Relaxed surfaces of Ga2SiTe (P-4m2)

Miller indices refer to the conventional cell with roughly a = 4.2 Å, c = 5.9 Å. A slab's termination, or an adsorbate's site, needn't be the most stable one. Unless it was free, the lattice is the bulk crystal's, which may come from another functional.

A (001) slab (12 Ga, 6 Si and 6 Te atoms), relaxed in r2SCAN+rVV10 with the first 8 atoms held:
24
Lattice="4.1655 0 0 0 8.3309 0 0 0 30.12" pbc="T T F"
Ga 2.083 0 12.995
Ga 2.083 4.165 12.995
Si 0 0 14.192
Si 0 4.165 14.192
Ga 0 2.083 15.39
Ga 0 6.248 15.39
Te 2.083 2.083 17.125
Te 2.083 6.248 17.125
Ga 2.083 0.833 7.475
Ga 2.083 3.333 7.476
Si 0 4.194 8.263
Si 0 8.3 8.258
Ga 0 2.08 9.527
Ga 0 6.249 9.478
Te 2.083 6.25 11.236
Te 2.083 2.082 11.285
Ga 2.083 0 18.769
Ga 2.083 4.165 18.968
Si 0 8.329 19.883
Si 0 4.164 20.237
Ga 0 1.935 21.265
Ga 0 6.393 21.266
Te 2.083 1.415 22.97
Te 2.083 6.912 22.972

A (001) slab (12 Ga, 6 Si and 6 Te atoms), relaxed in r2SCAN+rVV10:
24
Lattice="5.8908 0 0 0 5.8908 0 0 0 31.855" pbc="T T F"
Te 2.945 0 7.011
Ga 4.165 1.219 8.92
Ga 1.726 4.671 8.92
Si 0 0 10.044
Si 2.945 2.945 10.044
Ga 1.458 1.487 11.253
Ga 4.433 4.404 11.253
Te 2.945 0 12.998
Te 0 2.945 12.992
Ga 4.412 1.467 14.729
Ga 1.478 4.424 14.729
Si 0 0 15.928
Si 2.945 2.945 15.928
Ga 1.467 1.478 17.126
Ga 4.424 4.412 17.126
Te 2.945 0 18.863
Te 0 2.945 18.857
Ga 4.404 1.458 20.602
Ga 1.487 4.433 20.602
Si 0 0 21.811
Si 2.945 2.945 21.811
Ga 1.219 1.726 22.935
Ga 4.671 4.165 22.935
Te 0 2.945 24.844

A (112) slab (14 Ga, 7 Si and 7 Te atoms), relaxed in r2SCAN+rVV10:
28
Lattice="5.8908 0 0 0 8.3127 0 0 0 27.1099" pbc="T T F"
Si 3.121 6.09 6.951
Te 2.982 2.1 7.175
Ga 2.002 8.022 7.737
Ga 1.665 4.411 7.858
Ga 4.32 5.991 9.068
Si 5.79 4.124 9.421
Te 5.792 8.278 9.384
Ga 4.299 2.245 9.534
Ga 1.396 3.957 11.308
Si 2.852 2.041 11.454
Te 2.892 6.212 11.457
Ga 1.383 0.143 11.679
Ga 4.319 1.848 13.352
Te 5.797 4.12 13.555
Si 5.793 8.276 13.555
Ga 4.319 6.392 13.758
Ga 1.383 8.096 15.431
Te 2.892 2.028 15.653
Si 2.852 6.198 15.656
Ga 1.396 4.283 15.802
Ga 4.299 5.995 17.576
Si 5.79 4.115 17.688
Te 5.792 8.274 17.726
Ga 4.32 2.248 18.042
Ga 1.665 3.829 19.252
Ga 2.002 0.218 19.373
Te 2.982 6.14 19.935
Si 3.121 2.149 20.159

A (101) slab (20 Ga, 10 Si and 10 Te atoms), relaxed in r2SCAN+rVV10 with the first 20 atoms held:
40
Lattice="7.1937 0 0 0 8.3309 0 0 0 31.2404" pbc="T T F"
Si 7.152 0 12.917
Te 3.555 2.083 12.917
Si 7.152 4.165 12.917
Te 3.555 6.248 12.917
Ga 0.934 2.083 13.611
Ga 0.934 6.248 13.611
Ga 4.969 0 13.922
Ga 4.969 4.165 13.922
Si 4.74 0 16.314
Te 1.143 2.083 16.314
Si 4.74 4.165 16.314
Te 1.143 6.248 16.314
Ga 5.716 2.083 17.007
Ga 5.716 6.248 17.007
Ga 2.557 0 17.318
Ga 2.557 4.165 17.318
Si 2.328 0 19.71
Te 5.924 2.083 19.71
Si 2.328 4.165 19.71
Te 5.924 6.248 19.71
Ga 0.538 0 7.473
Si 2.386 0 9.347
Te 6.124 2.065 9.337
Te 6.124 6.266 9.337
Ga 3.52 1.971 10.1
Si 2.51 4.165 10.084
Ga 3.52 6.359 10.1
Ga 0.137 4.165 10.524
Ga 0.278 0 10.571
Ga 3.301 2.078 20.435
Ga 3.301 6.253 20.435
Ga 0.136 4.165 20.657
Ga 0.172 0 20.802
Si 7.176 4.165 23.105
Si 6.766 0 23.171
Te 3.584 1.892 23.179
Ga 4.812 4.165 23.221
Te 3.584 6.439 23.179
Ga 0.909 1.96 23.273
Ga 0.909 6.37 23.273

A (113) slab (28 Ga, 14 Si and 14 Te atoms), relaxed in r2SCAN+rVV10 with the first 22 atoms held:
56
Lattice="11.007 0 0 -3.1527 11.352 0 0 0 25.662" pbc="T T F"
Ga 7.189 0.468 11.019
Ga 5.612 6.144 11.019
Si 7.827 5.231 11.202
Si 6.25 10.907 11.202
Ga -0.178 1.479 11.385
Ga -1.754 7.155 11.385
Te 2.323 0.645 12.017
Te 0.747 6.321 12.017
Ga 4.036 2.649 12.648
Ga 2.46 8.325 12.648
Si 6.25 1.736 12.831
Si 4.674 7.412 12.831
Ga 7.677 3.66 13.014
Ga 6.1 9.336 13.014
Te 10.177 2.827 13.645
Te 8.601 8.503 13.645
Ga 0.883 4.831 14.277
Ga -0.693 10.507 14.277
Si 3.098 3.917 14.46
Si 1.521 9.593 14.46
Ga 6.1 0.166 14.643
Ga 4.524 5.842 14.643
Te 7.023 11.051 7.006
Si 3.127 0.592 7.583
Si 1.578 6.281 7.571
Ga 0.887 1.329 8.042
Ga -0.228 7.548 8.345
Te 7.099 1.793 8.613
Te 5.552 7.484 8.641
Ga 2.967 7.838 8.7
Ga 4.479 2.126 8.755
Ga 7.003 9.72 9.234
Si -0.031 3.015 9.499
Ga 8.677 3.65 9.64
Si -1.769 8.772 9.609
Ga -0.243 10.672 9.626
Ga 1.329 4.999 9.671
Te 3.85 4.166 10.392
Te 2.298 9.82 10.363
Te 7.06 5.064 15.248
Te 5.461 10.695 15.32
Ga 10.338 1.375 15.998
Ga 3.174 2.124 16.024
Si 0.068 6.233 16.048
Ga 8.8 7.089 16.025
Si 1.529 0.394 16.164
Ga 1.507 8.182 16.422
Ga 7.503 3.03 16.906
Te 3.886 7.008 17.017
Ga 5.972 8.607 16.961
Te 5.492 1.34 17.069
Ga -0.629 4.387 17.307
Ga -1.524 9.831 17.619
Si 9.463 2.385 18.081
Si 7.962 8.029 18.085
Te 0.819 9.39 18.619
